Relaxed surfaces of Ti4B7Cd4 (P-3m1)

Miller indices refer to the conventional cell with roughly a = 3.0 Å, c = 46.1 Å. A slab's termination, or an adsorbate's site, needn't be the most stable one. Unless it was free, the lattice is the bulk crystal's, which may come from another functional.

A (0001) slab (14 B, 8 Cd and 8 Ti atoms), relaxed in r2SCAN with the first 26 atoms held:
30
Lattice="3.0286 0 0 -1.5143 2.6228 0 0 0 58.1523" pbc="T T F"
Cd 1.514 0.874 12.626
Ti 0 0 15.042
B 1.514 0.874 16.58
B 0 1.749 16.569
Ti 0 0 18.193
B 1.514 0.874 19.81
B 0 1.749 19.808
Ti 0 0 21.426
B 1.514 0.874 23.032
B 0 1.749 23.032
Ti 0 0 24.641
B 1.514 0.874 26.253
B 0 1.749 26.253
Ti 0 0 27.865
B 1.514 0.874 29.474
B 0 1.749 29.474
Ti 0 0 31.08
B 1.514 0.874 32.698
B 0 1.749 32.696
Ti 0 0 34.314
B 1.514 0.874 35.937
B 0 1.749 35.927
Ti 0 0 37.464
Cd 0 1.749 39.88
Cd 1.514 0.874 42.48
Cd 0 1.749 45.156
Cd 1.514 0.874 7.201
Cd 0 1.749 9.968
Cd 1.514 0.874 47.841
Cd 0 1.749 50.63

A (0001) slab (14 B, 8 Cd and 8 Ti atoms), relaxed in r2SCAN:
30
Lattice="3.0286 0 0 -1.5143 2.6228 0 0 0 58.084" pbc="T T F"
Cd 0 1.749 7.368
Cd 1.514 0.874 10.139
Cd 0 1.749 12.818
Cd 1.514 0.874 15.417
Ti 0 0 17.835
B 1.514 0.874 19.372
B 0 1.749 19.362
Ti 0 0 20.985
B 1.514 0.874 22.602
B 0 1.749 22.6
Ti 0 0 24.217
B 1.514 0.874 25.822
B 0 1.749 25.822
Ti 0 0 27.43
B 1.514 0.874 29.042
B 0 1.749 29.042
Ti 0 0 30.654
B 1.514 0.874 32.262
B 0 1.749 32.262
Ti 0 0 33.867
B 1.514 0.874 35.484
B 0 1.749 35.482
Ti 0 0 37.099
B 1.514 0.874 38.722
B 0 1.749 38.712
Ti 0 0 40.249
Cd 0 1.749 42.667
Cd 1.514 0.874 45.266
Cd 0 1.749 47.945
Cd 1.514 0.874 50.716

A (01-18) slab (70 B, 40 Cd and 40 Ti atoms), relaxed in r2SCAN with the first 58 atoms held:
150
Lattice="3.0286 0 0 0 50.7791 0 0 0 27.1638" pbc="T T F"
Cd 0 21.633 11.262
B 1.514 49.016 11.317
Ti 0 0.061 11.45
Cd 1.514 27.694 11.392
B 1.514 1.893 11.578
B 0 42.066 11.591
Ti 1.514 43.892 11.722
B 1.514 35.106 11.869
B 0 45.721 11.852
Ti 0 36.936 11.998
B 1.514 38.769 12.127
B 0 2.256 12.374
Ti 1.514 4.089 12.502
B 0 5.919 12.632
B 1.514 46.083 12.648
Ti 0 47.912 12.778
B 0 39.132 12.922
B 1.514 49.738 12.91
Cd 0 13.331 13.109
Ti 1.514 40.964 13.051
Cd 1.514 19.392 13.239
B 0 42.788 13.183
Cd 0 25.617 13.294
Ti 0 34.067 13.3
B 1.514 6.29 13.424
Cd 1.514 10.603 13.387
Cd 1.514 31.506 13.502
B 1.514 35.819 13.465
Ti 0 8.041 13.589
Cd 0 16.491 13.595
Cd 1.514 22.717 13.65
B 0 50.1 13.706
Ti 1.514 1.144 13.838
Cd 0 28.777 13.78
B 0 2.977 13.967
B 1.514 43.15 13.979
Ti 0 44.976 14.111
B 1.514 46.805 14.241
B 0 36.19 14.257
Ti 1.514 38.02 14.387
B 0 39.853 14.515
B 1.514 3.34 14.762
Ti 0 5.172 14.891
B 1.514 7.003 15.02
B 0 47.166 15.037
Ti 1.514 48.996 15.167
B 0 0.043 15.298
B 1.514 40.216 15.311
Ti 0 42.048 15.439
Cd 1.514 14.415 15.497
Cd 0 20.476 15.627
B 1.514 43.872 15.572
Cd 1.514 26.701 15.683
Ti 1.514 35.151 15.689
B 0 7.374 15.812
Cd 0 11.687 15.775
Cd 0 32.59 15.891
B 0 36.903 15.854
B 1.514 36.78 7.578
Ti 1.514 1.997 7.851
B 0 3.651 7.929
B 0 37.009 8.032
Cd 0 10.983 8.081
Ti 0 45.857 8.126
Cd 1.514 29.417 8.171
B 1.514 47.509 8.204
Cd 1.514 8.364 8.342
Cd 1.514 16.768 8.343
Ti 1.514 38.928 8.331
Cd 0 22.801 8.409
Ti 0 32.006 8.481
B 0 40.6 8.486
B 1.514 4.121 8.55
Cd 0 14.081 8.611
Ti 0 5.839 8.831
Cd 0 26.881 8.811
B 1.514 33.546 8.759
B 0 47.973 8.844
Cd 1.514 20.106 8.98
B 1.514 41.054 9.115
Ti 1.514 49.751 9.121
B 0 0.796 9.169
B 0 34 9.445
Ti 0 42.817 9.394
B 1.514 44.643 9.438
Ti 1.514 35.84 9.616
B 0 37.709 9.704
B 1.514 1.169 9.973
Ti 0 2.98 10.148
B 1.514 4.818 10.232
B 0 45.006 10.245
Ti 1.514 46.82 10.421
Cd 1.514 24.621 10.466
B 1.514 38.065 10.519
B 0 48.654 10.52
Cd 1.514 12.182 10.6
Ti 0 39.893 10.693
Cd 0 18.099 10.806
B 1.514 41.71 10.795
Cd 0 9.51 10.928
Cd 0 30.345 10.935
Ti 1.514 32.952 10.929
B 0 5.19 11.028
B 0 34.713 11.074
Ti 1.514 6.943 11.158
Cd 1.514 15.302 11.192
Ti 1.514 9.137 15.947
B 1.514 0.406 16.095
Cd 0 23.916 16.123
Ti 0 2.227 16.186
Cd 1.514 29.898 16.266
B 1.514 4.054 16.369
Cd 1.514 17.515 16.365
B 0 44.227 16.368
Ti 1.514 46.043 16.468
B 1.514 37.274 16.65
B 0 47.864 16.644
Ti 0 39.116 16.736
B 1.514 40.931 16.915
B 0 4.404 17.186
Ti 1.514 6.276 17.271
B 0 8.109 17.439
B 1.514 48.219 17.459
Ti 0 50.08 17.547
B 1.514 1.109 17.738
B 0 41.298 17.72
Ti 1.514 43.118 17.768
Cd 1.514 21.927 17.97
Ti 0 36.253 18.047
B 0 44.882 18.049
B 1.514 8.576 18.121
Cd 0 15.296 18.053
Cd 0 27.977 18.214
Ti 0 10.133 18.344
B 1.514 37.971 18.332
B 0 1.535 18.406
Cd 0 19.237 18.489
Cd 1.514 33.724 18.503
Ti 1.514 3.192 18.556
Cd 1.514 12.725 18.576
Cd 1.514 25.294 18.563
Cd 0 31.114 18.746
B 1.514 45.335 18.677
Ti 0 47.006 18.834
B 0 5.116 18.858
B 0 38.437 18.953
Ti 1.514 40.095 19.035
B 1.514 48.92 19.131
B 1.514 5.357 19.306
B 0 49.156 19.586

A (01-17) slab (70 B, 40 Cd and 40 Ti atoms), relaxed in r2SCAN with the first 60 atoms held:
150
Lattice="3.0286 0 0 -1.5143 49.7527 0 0 0 28.0203" pbc="T T F"
Cd 1.514 30.893 11.67
Cd 0 27.979 11.887
B 1.514 44.41 11.948
B 1.514 1.613 12.008
B 0 8.571 12.067
Ti 1.514 39.333 12.082
Ti 0 3.434 12.225
Cd 0 36.765 12.161
Ti 0 46.234 12.164
Ti 1.514 10.395 12.284
Cd 1.514 34.026 12.308
B 0 41.075 12.331
B 1.514 5.252 12.444
B 1.514 48.05 12.384
B 0 12.217 12.501
B 1.514 41.407 13.14
B 0 48.372 13.196
B 0 5.575 13.257
B 1.514 12.549 13.31
Cd 0 19.598 13.333
Ti 0 0.437 13.415
Ti 0 43.229 13.357
Ti 1.514 7.39 13.477
Cd 1.514 16.859 13.48
B 1.514 2.258 13.633
Ti 0 14.291 13.559
B 1.514 45.053 13.574
B 0 9.214 13.693
Cd 1.514 25.646 13.754
Cd 0 22.731 13.97
Cd 0 31.861 14.108
Cd 1.514 28.946 14.325
B 0 2.581 14.446
B 0 45.378 14.385
B 1.514 9.539 14.505
Ti 0 40.301 14.52
Cd 1.514 37.733 14.599
Ti 1.514 47.202 14.602
Ti 1.514 4.402 14.663
Ti 0 11.363 14.721
Cd 0 34.994 14.746
B 1.514 42.043 14.769
B 0 49.017 14.822
B 0 6.22 14.882
B 1.514 13.185 14.939
B 0 42.375 15.578
B 1.514 49.34 15.634
B 1.514 6.543 15.695
B 0 13.517 15.747
Cd 1.514 20.566 15.771
Ti 1.514 44.197 15.795
Ti 1.514 1.405 15.853
Ti 0 8.358 15.915
Cd 0 17.827 15.917
Ti 1.514 15.259 15.997
B 0 46.021 16.011
B 0 3.226 16.071
B 1.514 10.182 16.131
Cd 0 26.614 16.192
Cd 1.514 23.699 16.408
Ti 0 1.634 7.473
Ti 1.514 8.523 7.537
B 1.514 3.275 7.634
B 0 10.168 7.697
B 1.514 46.284 7.742
Cd 0 17.393 8.183
B 0 46.522 8.218
B 0 3.701 8.295
B 1.514 10.606 8.339
Cd 1.514 14.822 8.345
Ti 1.514 48.355 8.593
B 1.514 0.385 8.733
Ti 1.514 5.458 8.656
Ti 0 12.301 8.701
B 0 7.27 8.797
Cd 0 20.301 8.776
Cd 1.514 22.801 8.802
B 1.514 43.238 8.934
Cd 0 25.273 8.953
Cd 0 30.289 9.086
Cd 1.514 27.751 9.216
Cd 1.514 35.833 9.4
B 0 43.394 9.446
B 0 0.696 9.558
B 1.514 7.602 9.621
Cd 0 33.21 9.656
Ti 0 38.436 9.665
Ti 1.514 45.315 9.739
Ti 1.514 2.485 9.824
Ti 0 9.396 9.883
B 1.514 39.98 9.948
B 0 47.124 9.921
B 0 4.298 10.001
B 1.514 11.223 10.052
B 0 40.422 10.657
B 1.514 47.437 10.741
B 1.514 4.621 10.81
Cd 1.514 18.541 10.81
B 0 11.559 10.865
Ti 1.514 42.234 10.939
Ti 0 6.425 11.026
Cd 0 15.861 10.98
Ti 0 49.257 10.973
Ti 1.514 13.298 11.079
B 0 44.073 11.12
B 0 1.3 11.209
B 1.514 8.232 11.274
Cd 1.514 21.675 11.57
Cd 1.514 32.921 16.508
B 1.514 46.35 16.801
B 1.514 3.544 16.899
B 0 10.489 16.976
Ti 1.514 41.293 16.999
Ti 0 48.164 17.038
Ti 0 5.382 17.097
Cd 0 38.73 17.1
Ti 1.514 12.349 17.154
B 0 43.031 17.214
B 0 0.22 17.275
Cd 1.514 36.053 17.273
B 1.514 7.171 17.378
B 0 14.165 17.419
B 1.514 43.365 18.028
B 1.514 0.53 18.102
B 0 7.56 18.08
B 1.514 14.6 18.13
Ti 0 2.32 18.229
Ti 0 45.189 18.192
Ti 1.514 9.215 18.295
Ti 0 16.15 18.413
Cd 0 21.377 18.427
B 1.514 46.98 18.447
B 1.514 4.173 18.593
B 0 11.119 18.682
Cd 1.514 18.752 18.68
Cd 1.514 26.837 18.863
Cd 0 24.299 18.993
B 0 4.387 19.075
B 1.514 11.341 19.141
Cd 0 29.314 19.125
Cd 1.514 31.787 19.274
Cd 0 34.289 19.302
B 0 47.32 19.268
Ti 0 42.292 19.379
Ti 1.514 49.059 19.358
Cd 1.514 39.77 19.736
B 1.514 43.988 19.744
Cd 0 37.199 19.901
B 0 44.427 20.382
Ti 1.514 46.078 20.546

A (01-11) slab (56 B, 32 Cd and 32 Ti atoms), relaxed in r2SCAN with the first 54 atoms held:
120
Lattice="3.0286 0 0 -1.5143 46.3155 0 0 0 27.1431" pbc="T T F"
B 1.514 0.248 11.389
Cd 1.514 30.313 11.435
Ti 0 11.49 11.627
B 0 43.347 11.572
Cd 1.514 24.856 11.745
Ti 0 8.345 11.806
B 0 40.13 11.754
B 0 36.905 11.937
Ti 0 5.117 11.989
Cd 1.514 19.219 12.065
Ti 0 1.907 12.171
Cd 0 32.958 12.161
Cd 1.514 13.952 12.363
Ti 1.514 45.003 12.354
Cd 0 27.69 12.46
Ti 1.514 41.793 12.536
B 1.514 10.005 12.587
Ti 1.514 38.565 12.719
B 1.514 6.779 12.77
Cd 0 22.053 12.78
Ti 1.514 35.42 12.897
B 1.514 3.562 12.953
B 1.514 0.347 13.135
Cd 0 16.597 13.089
B 0 43.446 13.317
B 0 10.065 13.46
B 0 40.228 13.5
B 0 6.83 13.643
B 0 36.994 13.683
B 0 3.612 13.826
B 0 0.396 14.008
Cd 0 30.461 14.054
Ti 1.514 11.638 14.246
B 1.514 43.496 14.19
Ti 1.514 8.493 14.424
Cd 0 25.005 14.364
B 1.514 40.279 14.373
Ti 1.514 5.265 14.607
B 1.514 37.053 14.556
Cd 0 19.368 14.683
Ti 1.514 2.055 14.79
Cd 1.514 33.106 14.78
Cd 0 14.1 14.982
Ti 0 45.151 14.972
Cd 1.514 27.839 15.078
B 0 10.153 15.206
Ti 0 41.942 15.154
Ti 0 38.714 15.337
B 0 6.928 15.389
Cd 1.514 22.202 15.398
Ti 0 35.568 15.516
B 0 3.711 15.571
Cd 1.514 16.745 15.708
B 0 0.495 15.754
B 1.515 9.752 7.65
B 0 9.777 8.167
B 0 43.19 8.347
B 0 39.919 8.533
Cd 0.001 30.078 8.83
B 1.514 43.279 8.877
Ti 1.514 11.402 9.077
B 1.514 39.894 9.068
Ti 1.514 8.212 9.243
Cd 0 24.653 9.154
Cd 1.515 32.848 9.257
Cd 1.514 27.402 9.422
Ti 1.514 4.959 9.501
Cd 0 19.282 9.469
Cd 0 13.927 9.604
Ti 1.514 1.78 9.689
Cd 1.514 21.983 9.781
Ti 0 44.887 9.805
Ti 0 41.643 9.925
B 0 9.865 9.965
Cd 1.514 16.554 9.958
B 0 6.599 10.122
Ti 0 38.392 10.183
B 0 3.412 10.311
Ti 0 35.226 10.391
B 0 0.233 10.502
B 1.514 43.321 10.688
B 1.514 9.906 10.839
B 1.514 40.06 10.872
B 1.514 6.679 10.999
B 1.514 36.824 11.055
B 1.514 3.465 11.2
B 1.514 43.584 15.943
B 1.514 10.238 16.087
B 1.514 40.374 16.142
B 1.514 7.005 16.27
B 1.514 37.15 16.303
B 1.514 3.76 16.459
B 1.514 0.519 16.636
Ti 0 11.833 16.753
B 0 43.612 16.824
Ti 0 8.676 16.958
B 0 40.447 17.019
Ti 0 5.439 17.205
Cd 1.514 30.502 17.178
B 0 37.189 17.177
Ti 0 2.177 17.393
Cd 1.514 25.073 17.361
Cd 0 33.127 17.54
Ti 1.514 45.26 17.517
Ti 1.514 42.077 17.628
Cd 1.515 19.655 17.721
Cd 0 27.774 17.674
Cd 1.514 14.211 17.886
Ti 1.514 38.838 17.899
Cd 0 22.404 17.989
B 1.514 7.174 18.072
Ti 1.514 35.651 18.064
B 1.514 3.866 18.262
Cd -0.001 16.98 18.313
B 1.514 0.553 18.446
B 0 7.156 18.604
B 0 3.899 18.812
B 0 0.627 18.976
B 0 37.275 18.974
B 1.514 37.302 19.491
